Relaxed structures: In(101) on YAlO3(100) (orthorhombic perovskite structure)

The metal film is strained to fit the substrate, and the learned potential PET-MAD placed it. DFT then relaxed the substrate's upper half and the film's two nearest planes, with the rest of the film rigid.

The strained film alone (44 In atoms), relaxed in r2SCAN+rVV10:
44
Lattice="-7.3621 5.1685 0 -7.3621 -10.337 0 0 0 31.1978" pbc="T T F"
In -5.25 -4.036 17.712
In -7.787 -6.232 17.792
In -9.657 -3.819 17.765
In -3.501 -1.506 17.822
In -7.659 3.543 17.842
In -11.566 -6.345 17.911
In -13.695 -3.939 17.91
In -11.668 -1.631 17.854
In -5.684 1.025 17.888
In -2.27 1.429 17.889
In -7.277 -1.786 17.951
In -9.74 -6.78 20.416
In -11.816 -3.918 20.404
In -1.955 -2.525 20.386
In -10.46 -0.43 20.358
In -7.367 0.005 20.405
In -7.948 -9.649 20.467
In -6.404 -6.234 20.468
In -8.513 -3.465 20.507
In -5.319 -2.83 20.473
In -3.92 0.356 20.453
In -5.851 3.141 20.456
In -8.085 -7.603 22.889
In -13.439 -5.253 22.889
In -10.093 -4.784 22.889
In -6.746 -4.314 22.889
In -3.4 -3.844 22.889
In -12.101 -1.964 22.889
In -8.754 -1.495 22.889
In -5.408 -1.025 22.889
In -2.061 -0.555 22.889
In -7.416 1.794 22.889
In -4.069 2.264 22.889
In -6.279 -8.584 25.588
In -11.633 -6.234 25.588
In -8.286 -5.765 25.588
In -4.94 -5.295 25.588
In -10.294 -2.945 25.588
In -6.948 -2.476 25.588
In -3.602 -2.006 25.588
In -8.956 0.344 25.588
In -5.609 0.814 25.588
In -2.263 1.283 25.588
In -7.617 3.633 25.588

The substrate's slab alone (24 Al, 72 O and 24 Y atoms), relaxed in r2SCAN+rVV10:
120
Lattice="-7.3621 5.1685 0 -7.3621 -10.337 0 0 0 31.1978" pbc="T T F"
O -7.245 -8.693 5.5
O -11.162 -3.524 5.5
O -7.245 -3.524 5.5
O -3.799 -3.524 5.5
O -7.245 1.645 5.5
O -3.799 1.644 5.5
Y -9.204 -7.895 6.146
Y -9.204 -2.727 6.146
Y -9.204 2.442 6.146
O -12.885 -5.597 6.19
O -5.522 -5.597 6.19
O -5.522 -0.428 6.19
O -9.203 -4.952 6.425
O -9.203 0.217 6.425
O -1.841 0.217 6.425
Al -14.622 -5.041 6.499
Al -11.147 -5.041 6.499
Al -7.26 -5.041 6.499
Al -3.785 -5.041 6.499
Al -7.26 0.127 6.499
Al -3.785 0.127 6.499
Y -12.885 -2.613 6.552
Y -5.522 -2.613 6.552
Y -5.522 2.555 6.552
O -10.752 -6.668 7.439
O -7.655 -6.668 7.439
O -10.752 -1.499 7.439
O -7.655 -1.499 7.439
O -3.39 -1.499 7.439
O -7.655 3.669 7.439
O -7.042 -9.301 8.054
O -11.364 -4.132 8.054
O -7.042 -4.132 8.054
O -4.002 -4.132 8.054
O -7.042 1.036 8.054
O -4.002 1.036 8.054
Y -9.203 -5.284 8.747
Y -9.203 -0.115 8.747
Y -1.841 -0.115 8.747
O -5.522 -7.305 8.93
O -5.522 -2.137 8.93
O -5.522 3.032 8.93
Al -7.33 -7.74 9.038
Al -11.076 -2.571 9.038
Al -7.33 -2.571 9.038
Al -3.714 -2.571 9.038
Al -7.33 2.597 9.038
Al -3.714 2.597 9.038
O -9.203 -8.165 9.087
O -9.203 -2.997 9.087
O -9.203 2.171 9.087
Y -12.884 -5.116 9.427
Y -5.522 -5.116 9.427
Y -5.522 0.053 9.427
O -10.72 -6.236 10.169
O -7.685 -6.236 10.169
O -10.72 -1.067 10.169
O -7.685 -1.067 10.169
O -3.358 -1.067 10.169
O -7.685 4.101 10.169
O -7.044 -8.815 10.659
O -11.362 -3.647 10.659
O -7.044 -3.647 10.659
O -4 -3.647 10.659
O -7.044 1.522 10.659
O -4 1.522 10.659
Y -9.203 -7.703 11.377
Y -9.203 -2.535 11.377
Y -1.841 -2.535 11.377
O -12.884 -5.585 11.712
O -5.522 -5.585 11.712
O -5.522 -0.417 11.712
Al -11.012 -5.158 11.772
Al -7.393 -5.158 11.772
Al -11.012 0.01 11.772
Al -7.393 0.01 11.772
Al -3.65 0.01 11.772
Al -0.031 0.01 11.772
O -9.203 -4.726 11.88
O -9.203 0.443 11.88
O -1.841 0.443 11.88
Y -12.884 -2.7 12.069
Y -5.522 -2.7 12.069
Y -5.522 2.468 12.069
O -10.723 -6.72 12.753
O -7.683 -6.72 12.753
O -10.723 -1.551 12.753
O -7.683 -1.551 12.753
O -3.361 -1.551 12.753
O -7.683 3.617 12.753
O -7.068 -9.257 13.378
O -11.337 -4.089 13.378
O -7.068 -4.089 13.378
O -3.975 -4.089 13.378
O -7.068 1.08 13.378
O -3.975 1.08 13.378
Al -10.94 -7.628 14.31
Al -7.466 -7.628 14.31
Y -9.203 -5.199 14.257
Al -10.94 -2.459 14.31
Al -7.466 -2.459 14.31
Al -3.578 -2.459 14.31
Y -9.203 -0.031 14.257
Y -1.841 -0.031 14.257
Al -7.466 2.709 14.31
O -5.522 -7.534 14.386
O -5.522 -2.365 14.386
O -5.522 2.803 14.386
O -9.203 -8.184 14.617
O -9.203 -3.015 14.617
O -9.203 2.153 14.617
Y -12.884 -5.312 14.677
Y -5.522 -5.312 14.677
Y -5.522 -0.143 14.677
O -10.924 -6.113 15.312
O -7.482 -6.113 15.312
O -10.924 -0.945 15.312
O -7.482 -0.945 15.312
O -3.562 -0.945 15.312
O -7.482 4.224 15.312

The strained film alone (44 In atoms), relaxed in r2SCAN+rVV10:
44
Lattice="-7.3621 5.1685 0 -7.3621 -10.337 0 0 0 31.1978" pbc="T T F"
In -7.389 -8.577 17.598
In -12.743 -6.228 17.598
In -9.397 -5.758 17.598
In -6.051 -5.288 17.598
In -11.405 -2.939 17.598
In -8.058 -2.469 17.598
In -4.712 -1.999 17.598
In -1.366 -1.529 17.598
In -10.066 0.35 17.598
In -6.72 0.82 17.598
In -3.373 1.29 17.598
In -10.963 -7.014 20.139
In -7.617 -6.544 20.139
In -12.971 -4.194 20.139
In -9.625 -3.725 20.139
In -6.278 -3.255 20.139
In -2.932 -2.785 20.139
In -11.633 -0.905 20.139
In -8.286 -0.436 20.139
In -4.94 0.034 20.139
In -1.593 0.504 20.139
In -6.947 2.854 20.139
In -9.143 -7.928 22.59
In -5.797 -7.458 22.59
In -11.151 -5.108 22.59
In -7.805 -4.639 22.59
In -4.458 -4.169 22.59
In -9.813 -1.819 22.59
In -6.466 -1.35 22.59
In -3.12 -0.88 22.59
In -8.474 1.47 22.59
In -5.128 1.939 22.59
In -7.135 4.759 22.59
In -7.337 -8.909 25.29
In -12.691 -6.559 25.29
In -9.345 -6.089 25.29
In -5.998 -5.619 25.29
In -11.353 -3.27 25.29
In -8.006 -2.8 25.29
In -4.66 -2.33 25.29
In -10.014 0.019 25.29
In -6.668 0.489 25.29
In -3.321 0.959 25.29
In -8.675 3.308 25.29
